Relaxed point defects in Ti2GeSi3 (Pmmn)

Each is one defect in a periodic cell, named by the atoms that it adds and removes. Nearby atoms may have rearranged, and its site needn't be the most stable one. Unless it was free, the lattice is the bulk crystal's, which may come from another functional.

Os in place of one Ti atom (Ge16OsSi48Ti31), relaxed in r2SCAN:
96
Lattice="7.1059 -7.164 0 0 -14.3279 0 0 -28.6558 -13.816" pbc="T T T"
Ti 0.888 -38.491 -11.854
Ti 0.888 -27.776 -11.854
Ti 4.438 -42.09 -11.827
Ti 4.438 -38.505 -11.827
Ti 0.888 -34.926 -11.822
Ti 4.444 -34.926 -11.827
Ti 0.888 -31.34 -11.822
Ti 4.444 -31.341 -11.827
Ge 6.215 -40.297 -11.171
Ge 2.668 -33.133 -11.171
Ge 6.234 -33.133 -11.193
Ge 2.648 -25.969 -11.193
Ge 2.66 -36.724 -11.146
Ge 6.223 -36.706 -11.146
Ge 6.223 -29.561 -11.146
Ge 2.66 -29.542 -11.146
Si 6.212 -38.509 -9.483
Si 2.67 -34.922 -9.483
Si 6.286 -34.872 -9.457
Si 6.286 -31.395 -9.457
Si 2.67 -31.345 -9.483
Si 6.212 -27.758 -9.483
Si 2.597 -27.708 -9.457
Si 2.597 -24.231 -9.457
Ti 4.441 -36.715 -8.901
Ti 0.888 -33.133 -8.909
Ti 4.422 -33.133 -8.906
Ti 0.888 -29.586 -8.898
Ti 4.441 -29.551 -8.901
Ti 4.461 -25.969 -8.906
Ti 0.888 -22.353 -8.898
Os 0.888 -25.969 -8.475
Si 4.444 -31.346 -6.926
Si 6.22 -29.553 -6.921
Si 2.663 -29.549 -6.921
Si 0.888 -27.805 -6.851
Si 4.438 -27.756 -6.926
Si 6.22 -25.969 -6.921
Si 4.438 -24.182 -6.926
Si 0.888 -24.133 -6.851
Si 2.663 -22.389 -6.921
Si 6.22 -22.385 -6.921
Si 0.888 -20.59 -6.92
Si 4.444 -20.593 -6.926
Si 2.662 -18.805 -6.921
Si 0.888 -17.021 -6.92
Si 6.174 -33.133 -6.844
Si 2.708 -25.969 -6.844
Ti 6.217 -27.761 -4.935
Ti 2.67 -24.172 -4.927
Ti 6.217 -24.178 -4.935
Ti 2.665 -20.597 -4.935
Ti 6.212 -20.603 -4.927
Ti 2.665 -17.014 -4.935
Ti 6.212 -17.008 -4.927
Ti 2.67 -13.439 -4.927
Si 0.888 -18.805 -4.352
Si 0.888 -11.641 -4.374
Si 4.448 -25.969 -4.336
Si 0.888 -22.381 -4.337
Si 4.441 -22.387 -4.346
Si 4.435 -18.805 -4.336
Si 0.888 -15.23 -4.337
Si 4.441 -15.223 -4.346
Ge 4.446 -24.176 -2.657
Ge 0.888 -20.593 -2.66
Ge 4.437 -20.599 -2.657
Ge 0.888 -17.018 -2.66
Ge 4.437 -17.012 -2.657
Ge 0.888 -13.428 -2.67
Ge 4.446 -13.435 -2.657
Ge 0.888 -9.855 -2.67
Ti 6.22 -22.388 -2.003
Ti 2.664 -18.805 -1.998
Ti 6.215 -18.805 -2.014
Ti 2.662 -15.224 -2.003
Ti 6.22 -15.223 -2.003
Ti 2.668 -11.641 -2.014
Ti 6.218 -11.641 -1.998
Ti 2.662 -8.059 -2.003
Si 6.213 -20.592 -0.014
Si 4.444 -18.805 -0.008
Si 2.665 -17.01 -0.001
Si 6.213 -17.019 -0.014
Si 0.888 -15.218 -0.006
Si 4.441 -15.223 0.001
Si 2.669 -13.428 -0.014
Si 6.217 -13.437 -0.001
Si 0.888 -11.641 -0.029
Si 4.438 -11.641 -0.008
Si 2.669 -9.855 -0.014
Si 6.217 -9.846 -0.001
Si 0.888 -8.065 -0.006
Si 4.441 -8.059 0.001
Si 2.665 -6.273 -0.001
Si 0.888 -4.477 0.001

Os in place of one Ge atom (Ge15OsSi48Ti32), relaxed in r2SCAN:
96
Lattice="7.1059 -7.164 0 0 -14.3279 0 0 -28.6558 -13.816" pbc="T T T"
Ti 4.443 -42.088 -11.834
Ti 0.888 -38.497 -11.82
Ti 4.441 -38.506 -11.837
Ti 0.888 -34.924 -11.829
Ti 4.44 -34.924 -11.834
Ti 0.888 -31.352 -11.82
Ti 4.441 -31.342 -11.837
Ti 0.888 -27.76 -11.849
Ge 6.215 -40.299 -11.165
Ge 2.667 -36.713 -11.165
Ge 6.222 -36.715 -11.161
Ge 2.667 -33.135 -11.165
Ge 6.222 -33.134 -11.161
Ge 2.66 -29.551 -11.161
Ge 6.215 -29.549 -11.165
Ge 2.66 -25.97 -11.161
Si 6.218 -38.506 -9.478
Si 2.669 -34.924 -9.484
Si 6.218 -34.924 -9.472
Si 2.665 -31.342 -9.478
Si 6.218 -31.343 -9.478
Si 2.665 -27.76 -9.472
Si 6.214 -27.76 -9.484
Si 2.665 -24.179 -9.478
Ti 4.442 -36.717 -8.889
Ti 0.888 -33.131 -8.893
Ti 4.442 -33.132 -8.889
Ti 4.44 -29.553 -8.889
Ti 0.888 -29.55 -8.897
Ti 0.888 -25.971 -8.897
Ti 4.44 -25.968 -8.889
Ti 0.888 -22.389 -8.893
Si 6.222 -33.144 -6.893
Si 4.441 -31.342 -6.902
Si 6.22 -29.56 -6.904
Si 2.66 -29.54 -6.893
Si 0.888 -27.76 -6.88
Si 4.45 -27.76 -6.908
Si 2.66 -25.98 -6.893
Si 6.22 -25.961 -6.904
Si 0.888 -24.197 -6.897
Si 4.441 -24.178 -6.902
Si 2.662 -22.396 -6.904
Si 6.222 -22.376 -6.893
Si 0.888 -20.596 -6.919
Si 4.433 -20.596 -6.908
Si 2.662 -18.797 -6.904
Si 0.888 -16.995 -6.897
Ti 6.224 -27.76 -4.934
Ti 2.65 -24.2 -4.918
Ti 6.233 -24.157 -4.918
Ti 2.658 -20.596 -4.934
Ti 6.211 -20.596 -4.915
Ti 2.65 -16.993 -4.918
Ti 6.233 -17.036 -4.918
Ti 2.671 -13.432 -4.915
Si 4.446 -25.961 -4.368
Si 0.888 -22.391 -4.382
Si 4.436 -22.395 -4.368
Si 0.888 -18.802 -4.382
Si 4.436 -18.797 -4.368
Si 4.446 -15.231 -4.368
Si 0.888 -15.05 -4.034
Si 0.888 -11.815 -4.034
Ge 4.441 -24.178 -2.687
Ge 0.888 -20.596 -2.688
Ge 4.44 -20.596 -2.695
Ge 0.888 -17.057 -2.682
Ge 4.441 -17.014 -2.687
Ge 4.442 -13.432 -2.695
Ge 0.888 -9.807 -2.682
Os 0.888 -13.432 -2.115
Ti 6.158 -22.455 -2.042
Ti 2.663 -18.818 -2.008
Ti 6.158 -18.738 -2.042
Ti 2.724 -15.291 -2.042
Ti 6.219 -15.21 -2.008
Ti 6.219 -11.654 -2.008
Ti 2.724 -11.574 -2.042
Ti 2.663 -8.046 -2.008
Si 6.259 -20.596 -0.075
Si 0.888 -15.212 -0.061
Si 2.624 -13.432 -0.075
Si 0.888 -11.653 -0.061
Si 4.449 -18.814 -0.026
Si 2.66 -17.013 -0.022
Si 6.222 -17.016 -0.022
Si 4.434 -15.215 -0.026
Si 6.214 -13.432 -0.013
Si 4.434 -11.65 -0.026
Si 2.66 -9.852 -0.022
Si 6.222 -9.849 -0.022
Si 0.888 -8.062 -0.012
Si 4.449 -8.051 -0.026
Si 2.668 -6.268 -0.013
Si 0.888 -4.475 -0.012

Os in place of one Si atom (Ge16OsSi47Ti32), relaxed in r2SCAN:
96
Lattice="7.1059 -7.164 0 0 -14.3279 0 0 -28.6558 -13.816" pbc="T T T"
Si 2.664 -45.651 -13.812
Si 6.218 -45.689 -13.812
Si 4.44 -43.881 -13.815
Si 0.888 -40.309 -13.81
Si 4.44 -40.295 -13.815
Si 2.664 -38.525 -13.812
Si 6.218 -38.487 -13.812
Si 4.442 -36.717 -13.815
Si 4.442 -33.131 -13.815
Si 0.888 -29.54 -13.81
Ti 4.463 -42.088 -11.847
Ti 0.888 -38.519 -11.808
Ti 4.441 -38.506 -11.804
Ti 0.888 -34.924 -11.831
Ti 4.42 -34.924 -11.847
Ti 0.888 -31.33 -11.808
Ti 4.441 -31.342 -11.804
Ti 0.888 -27.76 -11.824
Ge 6.22 -40.299 -11.195
Ge 2.662 -36.713 -11.195
Ge 2.662 -33.135 -11.195
Ge 6.22 -29.549 -11.195
Ge 6.216 -36.641 -11.048
Ge 6.216 -33.208 -11.048
Ge 2.666 -29.477 -11.048
Ge 2.666 -26.044 -11.048
Si 6.18 -38.548 -9.504
Si 2.68 -34.924 -9.503
Si 2.702 -31.384 -9.504
Si 6.18 -31.301 -9.504
Si 6.203 -27.76 -9.503
Si 2.702 -24.137 -9.504
Si 6.333 -34.924 -9.112
Si 2.55 -27.76 -9.112
Ti 4.434 -36.712 -8.894
Ti 0.888 -33.156 -8.904
Ti 4.434 -33.136 -8.894
Ti 0.888 -29.754 -8.943
Ti 4.448 -29.548 -8.894
Ti 4.448 -25.972 -8.894
Ti 0.888 -25.767 -8.943
Ti 0.888 -22.364 -8.904
Os 0.888 -27.76 -7.236
Si 6.257 -33.162 -6.904
Si 4.441 -31.342 -6.915
Si 2.626 -29.522 -6.904
Si 6.212 -29.54 -6.909
Si 4.442 -27.76 -6.895
Si 2.626 -25.998 -6.904
Si 6.212 -25.981 -6.909
Si 4.441 -24.178 -6.915
Si 0.888 -24.128 -6.904
Si 2.67 -22.376 -6.909
Si 6.257 -22.359 -6.904
Si 0.888 -20.596 -6.905
Si 4.441 -20.596 -6.895
Si 2.67 -18.817 -6.909
Si 0.888 -17.064 -6.904
Ti 6.222 -27.76 -4.909
Ti 2.666 -24.161 -4.92
Ti 6.216 -24.196 -4.92
Ti 2.66 -20.596 -4.909
Ti 6.192 -20.596 -4.911
Ti 2.666 -17.032 -4.92
Ti 6.216 -16.997 -4.92
Ti 2.691 -13.432 -4.911
Si 0.888 -15.21 -4.511
Si 0.888 -11.655 -4.511
Si 4.439 -25.969 -4.338
Si 0.888 -22.383 -4.328
Si 4.443 -22.388 -4.338
Si 0.888 -18.81 -4.328
Si 4.443 -18.805 -4.338
Si 4.439 -15.224 -4.338
Ge 4.441 -24.178 -2.653
Ge 0.888 -16.977 -2.704
Ge 4.441 -17.014 -2.653
Ge 0.888 -13.432 -2.745
Ge 0.888 -9.888 -2.704
Ge 0.888 -20.596 -2.645
Ge 4.43 -20.596 -2.649
Ge 4.453 -13.432 -2.649
Ti 6.217 -22.383 -2.002
Ti 2.656 -18.795 -1.997
Ti 6.217 -18.809 -2.002
Ti 2.666 -15.219 -2.002
Ti 6.226 -15.234 -1.997
Ti 2.666 -11.646 -2.002
Ti 6.226 -11.631 -1.997
Ti 2.656 -8.07 -1.997
Si 6.216 -20.596 -0.006
Si 2.666 -13.432 -0.006
Si 6.222 -13.432 -0.01
Si 0.888 -8.077 0
Si 2.66 -6.268 -0.01
Si 0.888 -4.46 0
